Relaxed structures from a DFT study of Ti on Al's site paired with one Al vacancy in Al3Ti (I4/mmm)

They can include metastable forms and reference structures, such as a clean host or a free molecule. Learned potentials proposed many of the starting structures, and made any amorphous part.

A periodic cell (Al79Ti28), relaxed in r2SCAN:
107
Lattice="-11.474 0 0 0 11.474 0 5.737 -5.737 -12.8422" pbc="T T T"
Ti -1.913 -5.726 -12.823
Al -3.829 -3.824 -12.829
Al 0.003 -3.824 -12.829
Ti -1.913 -1.912 -12.836
Al -5.739 -3.824 -10.695
Al -1.913 -3.823 -10.684
Al 1.914 -3.824 -10.694
Al -3.825 -1.911 -10.696
Al -0.001 -1.912 -10.696
Al 3.824 -1.911 -10.706
Al -5.74 -0.002 -10.715
Al -1.913 -0.001 -10.708
Al 1.914 -0.002 -10.715
Al -3.823 1.913 -10.712
Al -0.002 1.913 -10.712
Al 3.824 1.914 -10.723
Al -5.738 3.825 -10.71
Al -1.913 3.826 -10.7
Al 1.912 3.825 -10.71
Al -3.823 5.736 -10.692
Al -0.003 5.736 -10.692
Al 3.824 5.736 -10.698
Al -5.748 -1.911 -8.553
Al -1.913 -1.909 -8.558
Al 1.922 -1.911 -8.553
Ti -3.825 -0.008 -8.554
Ti -0.001 -0.008 -8.554
Ti 3.824 0.011 -8.584
Al -5.734 1.913 -8.577
Al -1.913 1.919 -8.561
Al 1.908 1.913 -8.577
Ti -3.83 3.829 -8.564
Ti 0.004 3.829 -8.564
Ti 3.824 3.825 -8.57
Al -5.736 5.741 -8.544
Al -1.913 5.732 -8.531
Al 1.91 5.741 -8.544
Ti -7.65 7.645 -8.547
Ti -3.818 7.653 -8.519
Ti -0.008 7.653 -8.519
Al -1.913 0.054 -6.453
Al -7.65 -1.904 -6.432
Al -3.876 -1.881 -6.448
Al 0.05 -1.881 -6.448
Al -5.751 0.021 -6.427
Al 1.925 0.021 -6.427
Al -7.65 1.916 -6.429
Al -3.836 1.903 -6.423
Al 0.01 1.903 -6.423
Al -5.737 3.814 -6.424
Al -1.913 3.795 -6.428
Al 1.911 3.814 -6.424
Al -7.65 5.731 -6.418
Al -3.83 5.721 -6.379
Al 0.004 5.721 -6.379
Al -1.913 7.636 -6.417
Al -5.741 7.65 -6.381
Al 1.915 7.65 -6.381
Ti -9.511 -1.868 -4.282
Ti -5.789 -1.868 -4.282
Al -3.683 -0.161 -4.282
Al -0.142 -0.162 -4.282
Al -7.65 0.027 -4.282
Ti -5.71 1.871 -4.282
Ti -1.913 1.894 -4.282
Ti 1.885 1.871 -4.282
Al -7.65 3.806 -4.282
Al -3.831 3.787 -4.282
Al 0.005 3.787 -4.283
Ti -5.734 5.723 -4.282
Ti -1.913 5.663 -4.282
Ti 1.908 5.723 -4.282
Al -7.65 7.639 -4.282
Ti -3.697 7.789 -4.282
Ti -0.129 7.789 -4.282
Al -3.83 5.721 -2.186
Al 0.004 5.721 -2.186
Al -9.559 7.65 -2.183
Al -5.741 7.65 -2.183
Al -9.549 0.022 -2.138
Al -5.751 0.022 -2.138
Al -1.913 0.054 -2.111
Al -7.65 1.916 -2.135
Al -3.836 1.903 -2.142
Al 0.01 1.903 -2.142
Al -9.563 3.814 -2.141
Al -5.737 3.814 -2.14
Al -1.913 3.795 -2.136
Al -7.65 5.731 -2.147
Al -1.913 7.636 -2.148
Al -7.65 9.57 -2.132
Al -3.876 9.593 -2.117
Al 0.05 9.593 -2.117
Al -1.913 1.919 -0.004
Ti -11.47 3.829 -0.001
Ti -3.83 3.829 0
Al -9.564 5.741 -0.02
Al -5.736 5.741 -0.02
Al -1.913 5.732 -0.033
Ti -7.65 7.645 -0.017
Ti -3.818 7.653 -0.046
Ti -0.008 7.653 -0.046
Al -9.552 9.563 -0.011
Al -5.748 9.563 -0.011
Al -1.913 9.565 -0.006
Ti -3.825 11.466 -0.011
Ti -0.001 11.466 -0.011

A periodic cell (Al79Ti28), relaxed in r2SCAN:
107
Lattice="-11.474 0 0 0 11.474 0 5.737 -5.737 -12.8422" pbc="T T T"
Ti -5.729 -5.729 -12.841
Al 3.82 -3.827 -12.841
Ti -1.921 -1.921 -12.841
Ti 1.918 -1.903 -12.841
Ti 5.736 -1.912 -12.839
Al -3.823 0.004 -12.841
Ti 5.726 1.906 -12.841
Al -0.001 3.825 -12.839
Al -5.738 -3.823 -10.698
Al -1.912 -3.822 -10.703
Al 1.909 -3.822 -10.703
Al -3.827 -1.912 -10.699
Al -0.001 -1.912 -10.703
Al 3.824 -1.911 -10.699
Al -5.739 0 -10.699
Al -1.911 -0.002 -10.703
Al 1.909 -0.001 -10.703
Al -3.828 1.915 -10.703
Al -0.001 1.914 -10.708
Al 3.825 1.915 -10.703
Al -5.738 3.825 -10.703
Al -1.913 3.826 -10.708
Al 1.91 3.825 -10.708
Al -3.828 5.736 -10.703
Al -0.002 5.737 -10.708
Al 3.826 5.735 -10.703
Al -5.738 -1.912 -8.568
Al -1.904 -1.907 -8.554
Al 1.901 -1.916 -8.555
Ti 0.008 0.008 -8.566
Al -5.734 1.923 -8.554
Al -1.916 1.91 -8.566
Al 1.913 1.911 -8.556
Ti -3.819 3.834 -8.566
Ti -0.001 3.825 -8.567
Ti 3.816 3.816 -8.566
Al -5.743 5.728 -8.554
Al -1.916 5.74 -8.556
Al 1.914 5.74 -8.566
Ti -0.01 7.643 -8.566
Ti -7.643 -3.817 -8.542
Ti -7.649 -0.001 -8.534
Ti -3.833 -0.007 -8.542
Ti -3.828 7.652 -8.534
Al -7.699 -1.928 -6.459
Al -3.777 -1.896 -6.458
Al -5.722 0.049 -6.459
Al -5.754 7.601 -6.458
Al -0.001 -1.912 -6.432
Al -1.905 0.016 -6.424
Al 1.906 0.002 -6.383
Al -7.652 1.918 -6.383
Al -3.811 1.921 -6.424
Al -0.001 1.915 -6.422
Al -5.738 3.825 -6.432
Al -1.912 3.826 -6.422
Al 1.909 3.825 -6.422
Al -7.666 5.729 -6.424
Al -3.825 5.733 -6.383
Al -0.002 5.736 -6.422
Al -1.909 7.648 -6.383
Al 1.903 7.635 -6.424
Ti -1.875 -1.878 -4.282
Al -4.017 -0.19 -4.282
Ti -7.503 -0.147 -4.283
Al -0.003 0.014 -4.282
Ti -1.959 1.868 -4.282
Ti 1.912 1.912 -4.282
Ti -5.704 1.951 -4.282
Al -7.664 3.827 -4.282
Al -3.813 3.824 -4.283
Al -0.001 3.825 -4.282
Ti -5.772 5.699 -4.282
Ti -1.915 5.739 -4.282
Ti -9.518 5.783 -4.282
Al 0 7.636 -4.282
Al -7.46 7.841 -4.282
Ti -3.974 7.798 -4.282
Ti 1.872 9.528 -4.282
Al -9.568 0.002 -2.181
Al -7.652 1.918 -2.181
Al -3.825 5.732 -2.181
Al -1.908 7.648 -2.181
Al -5.723 0.049 -2.106
Al -1.905 0.016 -2.14
Al -3.811 1.921 -2.14
Al -0.001 1.915 -2.142
Al -9.565 3.825 -2.142
Al -5.738 3.825 -2.133
Al -1.912 3.826 -2.142
Al -7.666 5.73 -2.14
Al -0.002 5.736 -2.142
Al -9.571 7.635 -2.14
Al -5.754 7.601 -2.106
Al -7.699 9.547 -2.106
Al -3.777 9.578 -2.106
Al -0.001 9.562 -2.133
Ti -7.649 -0.001 -0.03
Ti -3.833 -0.007 -0.023
Al -9.561 1.911 -0.008
Al -5.734 1.923 -0.011
Al -5.743 5.728 -0.01
Al -1.916 5.74 -0.008
Ti -7.644 7.657 -0.023
Ti -3.828 7.652 -0.031
Al -9.573 9.558 -0.011
Al -1.904 9.567 -0.01

A periodic cell (Al79Ti28), relaxed in r2SCAN:
107
Lattice="-11.474 0 0 0 11.474 0 5.737 -5.737 -12.8422" pbc="T T T"
Ti -5.734 -5.732 -12.835
Ti -1.912 -5.732 -12.833
Al -3.823 -3.824 -12.824
Al 0.002 -3.824 -12.831
Al 3.82 -3.824 -12.839
Ti -5.734 -1.916 -12.835
Ti -1.912 -1.916 -12.833
Al -5.737 -3.824 -10.691
Al -1.911 -3.824 -10.682
Al 1.911 -3.824 -10.694
Al -3.823 -1.911 -10.691
Al -0.001 -1.91 -10.695
Al 3.823 -1.91 -10.703
Al -5.738 0 -10.711
Al -1.914 0 -10.703
Al 1.914 0 -10.715
Al -3.826 1.913 -10.712
Al 0 1.913 -10.714
Al 3.826 1.913 -10.725
Al -5.738 3.827 -10.711
Al -1.914 3.827 -10.703
Al 1.914 3.826 -10.715
Al -3.823 5.737 -10.69
Al -0.001 5.737 -10.695
Al 3.823 5.737 -10.703
Al -5.739 -1.91 -8.55
Ti -3.827 -0.003 -8.556
Ti 0.002 0.006 -8.57
Ti 3.825 0.005 -8.573
Al -5.735 1.913 -8.575
Al -1.917 1.913 -8.566
Al 1.914 1.913 -8.582
Ti -3.827 3.83 -8.557
Ti 0.003 3.821 -8.57
Ti 3.824 3.822 -8.573
Ti -7.648 7.65 -8.551
Al -1.909 -1.911 -8.53
Al 1.909 -1.914 -8.548
Al -5.739 5.737 -8.55
Al -1.908 5.738 -8.529
Al 1.909 5.741 -8.547
Ti -3.822 7.651 -8.527
Ti -0.007 7.651 -8.54
Al -7.662 -1.906 -6.426
Al -3.825 -1.898 -6.395
Al 0.013 -1.899 -6.409
Al -5.744 0.012 -6.429
Al -1.908 0.016 -6.426
Al 1.913 0.014 -6.432
Al -7.654 1.913 -6.434
Al -3.828 1.913 -6.432
Al 0.006 1.913 -6.432
Al -5.745 3.815 -6.429
Al -1.908 3.81 -6.427
Al 1.914 3.813 -6.432
Al -7.662 5.732 -6.426
Al -3.825 5.725 -6.395
Al 0.013 5.726 -6.41
Al -5.754 7.651 -6.395
Al 1.891 7.65 -6.397
Al -1.874 7.651 -6.346
Ti -9.548 -1.894 -4.282
Ti -5.791 -1.867 -4.282
Ti -1.886 -1.866 -4.281
Al -7.659 0.027 -4.282
Al -3.835 0.013 -4.282
Al 0.012 -0.01 -4.282
Ti -5.74 1.913 -4.282
Ti -1.904 1.913 -4.282
Ti 1.903 1.913 -4.282
Al -7.658 3.799 -4.282
Al -3.836 3.813 -4.283
Al 0.012 3.837 -4.283
Ti -9.548 5.72 -4.282
Ti -5.791 5.694 -4.282
Ti -1.886 5.693 -4.282
Al -7.683 7.65 -4.282
Ti -3.81 7.651 -4.282
Al -3.825 5.725 -2.17
Al 0.013 5.725 -2.154
Al -1.874 7.65 -2.217
Al -9.583 7.65 -2.167
Al -5.754 7.65 -2.17
Al -3.825 9.575 -2.169
Al 0.014 9.575 -2.154
Al -9.561 0.014 -2.132
Al -5.744 0.012 -2.135
Al -1.908 0.016 -2.137
Al -7.654 1.913 -2.129
Al -3.828 1.913 -2.131
Al 0.006 1.913 -2.131
Al -9.561 3.812 -2.132
Al -5.744 3.815 -2.135
Al -1.908 3.81 -2.138
Al -7.662 5.732 -2.139
Al -7.662 9.568 -2.139
Ti -3.828 -0.003 -0.007
Ti -3.828 3.83 -0.007
Al -9.565 5.74 -0.016
Al -5.739 5.737 -0.015
Al -1.908 5.738 -0.035
Ti -3.823 7.65 -0.037
Ti -7.648 7.65 -0.013
Ti -0.007 7.65 -0.024
Al -9.565 9.56 -0.016
Al -5.739 9.564 -0.014
Al -1.908 9.562 -0.034

A periodic cell (Al79Ti28), relaxed in r2SCAN:
107
Lattice="-11.474 0 0 0 11.474 0 5.737 -5.737 -12.8422" pbc="T T T"
Ti -5.736 -5.733 -12.836
Ti -1.915 -5.733 -12.836
Al -3.826 -3.824 -12.824
Ti -5.735 -1.916 -12.836
Ti -1.916 -1.916 -12.836
Al -3.826 3.823 -12.84
Al -5.735 -3.825 -10.688
Al -1.916 -3.825 -10.688
Al 1.911 -3.822 -10.705
Al -3.826 -1.911 -10.687
Al -0.007 -1.913 -10.697
Al 3.83 -1.913 -10.697
Al -5.734 0.003 -10.698
Al -1.917 0.003 -10.698
Al 1.911 -0.002 -10.714
Al -3.826 1.924 -10.71
Al 0.001 1.913 -10.714
Al 3.822 1.913 -10.714
Al -5.744 3.827 -10.702
Al -1.908 3.827 -10.702
Al 1.911 3.826 -10.713
Al -3.826 5.729 -10.698
Al 0 5.739 -10.704
Al 3.823 5.739 -10.704
Ti -7.643 -3.82 -8.555
Ti -0.008 -3.82 -8.555
Al 1.911 -1.914 -8.561
Ti -3.826 0.021 -8.57
Ti 0 0 -8.569
Ti 3.823 0 -8.569
Al -5.74 1.916 -8.561
Al -1.911 1.916 -8.561
Al 1.911 1.912 -8.572
Ti -3.826 3.835 -8.553
Ti 0.004 3.826 -8.569
Ti 3.819 3.826 -8.569
Al 1.911 5.744 -8.562
Al -5.721 -1.906 -8.512
Al -1.93 -1.906 -8.512
Al -5.741 5.741 -8.542
Al -1.91 5.741 -8.542
Ti -3.826 7.644 -8.529
Al -7.655 -1.905 -6.422
Al 0.004 -1.905 -6.422
Al -5.706 -0.035 -6.431
Al -1.945 -0.035 -6.431
Al 1.911 0.009 -6.428
Al -7.638 1.896 -6.431
Al -3.826 1.894 -6.437
Al -0.013 1.896 -6.431
Al -5.742 3.814 -6.428
Al -1.909 3.814 -6.428
Al 1.911 3.818 -6.43
Al -7.646 5.748 -6.427
Al -0.006 5.748 -6.427
Al -3.826 5.752 -6.397
Al 1.911 7.648 -6.43
Al -5.716 7.696 -6.396
Al -1.936 7.696 -6.396
Al -3.826 -0.037 -4.35
Ti -5.807 -1.879 -4.274
Ti -1.844 -1.879 -4.274
Ti 1.911 -1.911 -4.281
Al -7.665 0.017 -4.288
Al 0.014 0.017 -4.288
Ti -5.733 1.907 -4.284
Ti -1.918 1.907 -4.284
Ti 1.911 1.917 -4.282
Al -7.66 3.808 -4.29
Al -3.826 3.818 -4.288
Al 0.009 3.808 -4.29
Ti -5.777 5.697 -4.278
Ti -1.874 5.697 -4.278
Ti 1.911 5.726 -4.284
Al -7.661 7.641 -4.291
Al 0.01 7.641 -4.291
Ti -3.826 7.648 -4.247
Al -3.826 5.72 -2.162
Al -5.761 7.654 -2.168
Al -1.89 7.653 -2.168
Al -3.826 9.579 -2.176
Al -9.563 0.013 -2.134
Al -5.751 0.007 -2.144
Al -1.9 0.007 -2.144
Al -7.658 1.914 -2.135
Al -3.826 1.902 -2.147
Al 0.006 1.914 -2.135
Al -9.563 3.815 -2.136
Al -5.743 3.811 -2.138
Al -1.908 3.811 -2.138
Al -7.662 5.726 -2.138
Al 0.011 5.726 -2.138
Al -9.563 7.643 -2.136
Al -7.673 9.567 -2.133
Al 0.022 9.567 -2.133
Al -5.735 1.911 -0.001
Al -1.916 1.911 -0.001
Ti -3.826 3.829 -0.011
Al -9.563 5.738 0.001
Al -5.741 5.734 -0.009
Al -1.91 5.734 -0.01
Ti -7.644 7.647 -0.009
Ti -3.826 7.648 -0.035
Ti -0.008 7.647 -0.009
Al -5.74 9.562 -0.013
Al -1.911 9.562 -0.013
Ti -3.826 11.463 -0.018

A periodic cell (Al79Ti28), relaxed in r2SCAN:
107
Lattice="-11.474 0 0 0 11.474 0 5.737 -5.737 -12.8422" pbc="T T T"
Al -3.826 -3.824 -12.831
Al -3.826 -0.006 -12.834
Ti -5.732 1.911 -12.839
Ti -1.92 1.91 -12.839
Al -5.749 -3.815 -10.694
Al -1.902 -3.815 -10.694
Al 1.912 -3.827 -10.712
Al -3.826 -1.916 -10.696
Al 0.002 -1.909 -10.707
Al 3.821 -1.909 -10.707
Al -5.739 -0.017 -10.689
Al -1.912 -0.017 -10.689
Al 1.911 0.004 -10.716
Al -3.826 1.906 -10.69
Al -0.007 1.91 -10.709
Al 3.83 1.91 -10.709
Al -5.737 3.823 -10.701
Al -1.914 3.823 -10.701
Al 1.911 3.817 -10.714
Al -3.826 5.741 -10.693
Al 0.001 5.73 -10.71
Al 3.822 5.73 -10.71
Al 1.911 -1.906 -8.577
Ti 0.008 0.004 -8.57
Ti 3.815 0.004 -8.57
Al 1.911 1.912 -8.576
Ti -3.826 3.838 -8.554
Ti 0 3.813 -8.563
Ti 3.823 3.813 -8.563
Al -5.757 5.729 -8.555
Al -1.894 5.729 -8.555
Al 1.911 5.721 -8.571
Ti 0.025 7.642 -8.575
Ti 3.798 7.642 -8.575
Al -5.738 -1.926 -8.513
Al -1.913 -1.926 -8.513
Ti -3.826 -0.023 -8.535
Al -5.737 1.909 -8.545
Al -1.914 1.909 -8.545
Ti -3.826 7.639 -8.547
Al -7.664 -1.9 -6.433
Al 0.013 -1.9 -6.433
Al -5.713 -0.024 -6.409
Al -1.938 -0.024 -6.409
Al 1.911 0.016 -6.428
Al -7.633 1.907 -6.423
Al -3.825 1.924 -6.41
Al -0.018 1.907 -6.423
Al -5.733 3.843 -6.42
Al -1.918 3.843 -6.42
Al 1.911 3.801 -6.425
Al -7.671 5.722 -6.423
Al 0.02 5.722 -6.423
Al -3.826 5.808 -6.393
Al -5.818 7.618 -6.431
Al -1.833 7.618 -6.431
Al 1.911 7.645 -6.426
Ti -3.825 -2.062 -6.332
Ti -5.772 -1.91 -4.284
Ti -1.879 -1.91 -4.284
Ti 1.911 -1.91 -4.288
Al -7.654 0.021 -4.292
Al -3.826 -0.034 -4.31
Al 0.003 0.021 -4.292
Ti -5.725 1.936 -4.276
Ti -1.926 1.936 -4.276
Ti 1.911 1.915 -4.284
Al -7.656 3.821 -4.281
Al 0.005 3.821 -4.281
Al -3.826 3.879 -4.28
Ti -5.754 5.748 -4.279
Ti -1.897 5.748 -4.279
Ti 1.911 5.732 -4.281
Al -7.655 7.639 -4.272
Al 0.004 7.639 -4.272
Al -3.825 5.761 -2.159
Al -5.741 7.646 -2.155
Al -1.911 7.646 -2.155
Al -3.826 9.531 -2.181
Al -9.563 0.007 -2.141
Al -5.726 0.006 -2.147
Al -1.925 0.006 -2.147
Al -7.646 1.915 -2.141
Al -3.826 1.923 -2.143
Al -0.005 1.915 -2.141
Al -9.563 3.821 -2.137
Al -5.736 3.832 -2.14
Al -1.915 3.832 -2.14
Al -7.657 5.734 -2.138
Al 0.006 5.734 -2.138
Al -9.562 7.649 -2.137
Al -7.654 9.567 -2.146
Al 0.003 9.567 -2.146
Ti -7.651 0.003 0
Ti -3.826 -0.003 -0.005
Ti 0 0.003 0
Al -5.735 1.913 -0.006
Al -1.916 1.913 -0.006
Ti -7.65 3.822 -0.002
Ti -3.826 3.831 -0.006
Ti -0.002 3.822 -0.002
Al -5.739 5.741 -0.016
Al -1.912 5.741 -0.016
Ti -3.826 7.65 -0.009
Al -9.563 9.566 0
Al -5.739 9.557 -0.021
Al -1.912 9.557 -0.021

A periodic cell (Al79Ti28), relaxed in r2SCAN:
107
Lattice="-11.474 0 0 0 11.474 0 5.737 -5.737 -12.8422" pbc="T T T"
Al 3.827 -0.004 -12.828
Ti -5.737 1.91 -12.838
Ti 1.911 1.908 -12.823
Al 0 3.826 -12.837
Al 3.826 3.825 -12.829
Ti 1.913 5.738 -12.836
Al -5.755 -3.82 -10.713
Al -1.909 -3.84 -10.736
Al 1.918 -3.827 -10.709
Al -3.843 -1.915 -10.737
Al 0.009 -1.92 -10.719
Al 3.826 -1.91 -10.693
Al -5.734 -0.012 -10.69
Al -1.916 -0.001 -10.712
Al 1.91 0.001 -10.696
Al -3.826 1.91 -10.695
Al -0.001 1.913 -10.695
Al 3.829 1.904 -10.69
Al -5.74 3.816 -10.695
Al -1.915 3.829 -10.696
Al 1.913 3.818 -10.693
Al -3.839 5.728 -10.716
Al 0.006 5.737 -10.703
Al 3.823 5.731 -10.698
Al -1.91 -1.935 -8.696
Ti -3.855 -3.849 -8.64
Ti -0.005 -3.827 -8.575
Ti 3.809 -3.822 -8.569
Al 1.892 -1.914 -8.553
Ti -7.646 -0.018 -8.555
Ti -3.796 -0.027 -8.555
Ti -0.003 0.006 -8.572
Ti -7.648 3.811 -8.556
Ti -3.823 3.839 -8.562
Ti -0.004 3.826 -8.559
Al -5.758 5.727 -8.552
Al 1.907 5.734 -8.554
Al -5.695 -1.934 -8.486
Al -5.723 1.896 -8.534
Al -1.913 1.919 -8.549
Al 1.912 1.905 -8.54
Al -1.916 5.754 -8.538
Ti -3.386 -2.352 -6.422
Al -0.149 -1.996 -6.415
Al -7.666 -1.912 -6.423
Al -5.621 -0.116 -6.422
Al -1.938 -0.003 -6.409
Al 1.871 -0.031 -6.42
Al -7.618 1.881 -6.422
Al -3.826 1.929 -6.421
Al -0.014 1.913 -6.417
Al 1.905 3.831 -6.422
Al -5.707 3.866 -6.425
Al -1.925 3.859 -6.415
Al -7.651 5.751 -6.428
Al -0.04 5.776 -6.422
Al -3.742 5.885 -6.429
Al -5.734 7.674 -6.435
Al 1.878 7.661 -6.429
Al -3.804 -0.042 -4.359
Al -7.633 -0.015 -4.31
Al 0.009 0.02 -4.293
Ti -9.548 1.91 -4.289
Ti -5.72 1.908 -4.289
Ti -1.916 1.928 -4.276
Al -7.643 3.824 -4.304
Al -3.823 3.844 -4.292
Al 0.003 3.829 -4.291
Ti -5.744 5.74 -4.272
Ti -1.91 5.741 -4.269
Ti 1.91 5.74 -4.285
Al -7.656 7.649 -4.295
Al -0.018 7.652 -4.306
Ti -5.71 9.532 -4.289
Ti 1.897 9.559 -4.282
Ti -1.889 9.591 -4.204
Al -3.802 7.646 -4.149
Al -5.726 -0.004 -2.154
Al -7.641 1.907 -2.154
Al -3.828 1.911 -2.151
Al -9.556 3.824 -2.151
Al -9.554 0.002 -2.15
Al -1.918 0.018 -2.132
Al 0.006 1.913 -2.147
Al -5.739 3.827 -2.148
Al -1.91 3.818 -2.135
Al -7.651 5.738 -2.149
Al -3.818 5.727 -2.125
Al 0 5.73 -2.141
Al -1.898 7.645 -2.108
Al -9.567 7.652 -2.148
Al -5.737 7.652 -2.133
Al -7.648 9.562 -2.149
Al -3.822 9.579 -2.107
Al 0.008 9.575 -2.128
Ti -7.647 -0.001 -0.006
Al -9.563 1.911 -0.015
Al -5.734 1.909 -0.016
Al -1.914 1.914 -0.001
Ti -7.645 3.826 -0.021
Ti -3.826 3.826 -0.001
Ti -0.001 3.824 -0.008
Al -9.563 5.737 -0.008
Al -5.738 5.737 -0.001
Ti -7.649 7.649 -0.001
Al -9.56 9.56 -0.001
Ti 0.001 11.472 -0.001

A periodic cell (Al79Ti28), relaxed in r2SCAN:
107
Lattice="-11.474 0 0 0 11.474 0 5.737 -5.737 -12.8422" pbc="T T T"
Ti 1.914 -5.733 -12.837
Ti 1.91 -1.913 -12.84
Ti 1.914 1.908 -12.837
Al -5.743 -3.812 -10.697
Al -1.904 -3.82 -10.695
Al 1.907 -3.83 -10.702
Al -3.821 -1.913 -10.709
Al 0.003 -1.913 -10.702
Al 3.813 -1.913 -10.699
Al -5.743 -0.013 -10.697
Al -1.904 -0.006 -10.695
Al 1.907 0.005 -10.702
Al -3.829 1.909 -10.694
Al -0.002 1.925 -10.71
Al 3.827 1.913 -10.701
Al -5.737 3.824 -10.696
Al -1.92 3.824 -10.698
Al 1.917 3.825 -10.704
Al -3.829 5.74 -10.694
Al -0.003 5.724 -10.71
Al 3.827 5.736 -10.701
Ti -3.822 -3.822 -8.556
Ti 3.804 -3.825 -8.571
Ti -3.822 -0.002 -8.556
Ti 0.015 0.028 -8.581
Ti 3.804 -0.001 -8.571
Al 1.915 1.919 -8.558
Ti -3.829 3.824 -8.553
Ti 0.001 3.824 -8.562
Ti 3.825 3.824 -8.56
Al 1.915 5.73 -8.558
Ti 0.015 7.621 -8.581
Al -5.739 -1.913 -8.541
Al -1.896 -1.912 -8.522
Al 1.887 -1.913 -8.522
Al -5.751 1.914 -8.546
Al -1.904 1.918 -8.546
Al -5.75 5.735 -8.545
Al -1.904 5.731 -8.546
Al -7.665 -1.913 -6.425
Ti -3.808 -1.912 -6.437
Al -5.751 0.009 -6.421
Al -1.85 -0.044 -6.413
Al 1.859 -0.044 -6.423
Al -7.669 1.895 -6.422
Al -3.807 1.887 -6.411
Al -0.002 1.899 -6.427
Al -5.74 3.824 -6.42
Al -1.91 3.824 -6.42
Al 1.91 3.825 -6.423
Al -7.669 5.754 -6.422
Al -3.807 5.762 -6.411
Al -0.002 5.751 -6.427
Al -5.751 7.64 -6.421
Al -1.851 7.693 -6.413
Al 1.86 7.693 -6.423
Ti -9.546 -1.912 -4.284
Ti -5.737 -1.913 -4.29
Ti -1.92 -1.912 -4.285
Al -7.656 0.013 -4.294
Al -3.824 -0.002 -4.31
Al 0.01 -0.003 -4.318
Ti -5.741 1.93 -4.274
Ti -1.906 1.928 -4.271
Ti 1.911 1.917 -4.281
Al -7.656 3.825 -4.286
Al -3.823 3.825 -4.278
Al 0.005 3.825 -4.28
Ti -5.741 5.719 -4.274
Ti -1.905 5.721 -4.271
Ti 1.911 5.732 -4.281
Al -7.656 7.636 -4.294
Al -3.824 7.651 -4.31
Al 0.01 7.652 -4.318
Al -1.926 0.002 -2.152
Al -1.925 7.647 -2.152
Al -0.001 9.562 -2.151
Al -9.559 -0.004 -2.147
Al -5.726 0.009 -2.148
Al -7.651 1.912 -2.141
Al -3.825 1.918 -2.138
Al 0.001 1.908 -2.145
Al -9.562 3.824 -2.138
Al -5.74 3.824 -2.138
Al -1.909 3.825 -2.134
Al -7.651 5.737 -2.141
Al -3.825 5.731 -2.138
Al 0.001 5.742 -2.145
Al -5.726 7.64 -2.148
Al -9.559 7.653 -2.147
Al -7.638 9.561 -2.141
Al -3.834 9.561 -2.127
Ti -7.653 -0.001 -0.001
Ti 0 -0.002 -0.001
Al -9.563 1.912 0.001
Al -5.737 1.912 -0.003
Al -1.913 1.914 0
Ti -7.647 3.824 -0.006
Ti -0.003 3.825 -0.006
Al -9.563 5.737 0.001
Al -5.737 5.737 -0.003
Al -1.913 5.735 0
Ti -7.653 7.649 -0.001
Ti 0 7.651 -0.001
Al -9.563 9.562 0
Al -5.737 9.561 -0.003
Al -1.912 9.562 -0.001

A periodic cell (Al79Ti28), relaxed in r2SCAN:
107
Lattice="-11.474 0 0 0 11.474 0 5.737 -5.737 -12.8422" pbc="T T T"
Ti -5.734 -5.733 -12.838
Ti -5.738 -1.911 -12.836
Ti -1.916 -1.915 -12.838
Al -5.737 -3.822 -10.693
Al -1.915 -3.824 -10.699
Al 1.909 -3.823 -10.703
Al -3.828 -1.912 -10.693
Al -0.001 -1.912 -10.703
Al 3.824 -1.911 -10.698
Al -5.74 0 -10.698
Al -1.914 0.001 -10.703
Al 1.911 0.001 -10.708
Al -3.828 1.914 -10.703
Al 0 1.915 -10.713
Al 3.822 1.913 -10.708
Al -5.738 3.825 -10.703
Al -1.914 3.826 -10.709
Al 1.91 3.825 -10.713
Al -3.826 5.738 -10.699
Al -0.003 5.737 -10.709
Al 3.823 5.738 -10.703
Al -1.912 -1.91 -8.552
Al 1.911 -1.913 -8.553
Ti -3.827 -0.004 -8.553
Ti 0.003 0.003 -8.568
Ti 3.819 0.004 -8.564
Al -5.738 1.912 -8.553
Al -1.915 1.914 -8.564
Al 1.913 1.911 -8.562
Ti -3.824 3.833 -8.557
Ti -0.001 3.825 -8.57
Ti 3.821 3.821 -8.569
Al -5.739 5.736 -8.551
Al -1.914 5.737 -8.557
Al 1.91 5.739 -8.563
Ti -0.01 7.648 -8.556
Ti -7.645 7.651 -8.553
Al -5.742 -1.908 -8.54
Ti -3.824 7.648 -8.536
Al -7.665 -1.9 -6.417
Al -3.824 -1.893 -6.4
Al 0.008 -1.905 -6.426
Al -5.751 0.015 -6.416
Al -1.905 0.013 -6.429
Al 1.924 0.005 -6.405
Al -7.655 1.9 -6.405
Al -3.822 1.914 -6.43
Al 0.005 1.912 -6.429
Al -5.746 3.815 -6.427
Al -1.907 3.815 -6.427
Al 1.912 3.82 -6.429
Al -7.662 5.73 -6.429
Al -3.829 5.726 -6.398
Al 0.008 5.731 -6.427
Al -5.756 7.649 -6.401
Al 1.91 7.646 -6.43
Al -1.902 7.652 -6.398
Ti -5.788 -1.861 -4.282
Ti -1.866 -1.856 -4.282
Al -3.847 0.007 -4.281
Al 0.045 0.014 -4.282
Ti -5.724 1.923 -4.282
Ti -1.911 1.905 -4.282
Ti 1.906 1.918 -4.282
Al -7.663 3.779 -4.282
Al -3.82 3.832 -4.283
Al 0.007 3.817 -4.282
Ti -9.554 5.735 -4.282
Ti -5.795 5.691 -4.282
Ti -1.877 5.701 -4.282
Al -0.008 7.643 -4.282
Al -7.656 7.671 -4.283
Ti -3.838 7.662 -4.282
Ti 1.902 9.548 -4.282
Al -9.55 0.005 -2.159
Al -7.655 1.9 -2.16
Al -3.829 5.726 -2.167
Al -5.756 7.649 -2.164
Al -1.902 7.652 -2.166
Al -3.824 9.581 -2.163
Al -5.751 0.015 -2.148
Al -1.905 0.013 -2.135
Al -3.822 1.914 -2.134
Al 0.005 1.912 -2.135
Al -9.562 3.82 -2.135
Al -5.746 3.816 -2.138
Al -1.908 3.815 -2.137
Al -7.662 5.73 -2.135
Al 0.008 5.731 -2.137
Al -9.565 7.646 -2.134
Al -7.665 9.574 -2.148
Al 0.008 9.569 -2.138
Ti -7.655 0.004 0
Ti -3.827 -0.004 -0.011
Al -9.561 1.911 -0.002
Al -5.738 1.912 -0.012
Al -1.915 1.914 0
Ti -3.824 3.833 -0.008
Al -9.564 5.74 0
Al -5.74 5.736 -0.013
Al -1.914 5.737 -0.007
Ti -3.824 7.648 -0.028
Ti -0.01 7.648 -0.008
Ti -7.645 7.651 -0.011
Al -9.563 9.561 -0.012
Al -5.742 9.566 -0.024
Al -1.912 9.564 -0.012
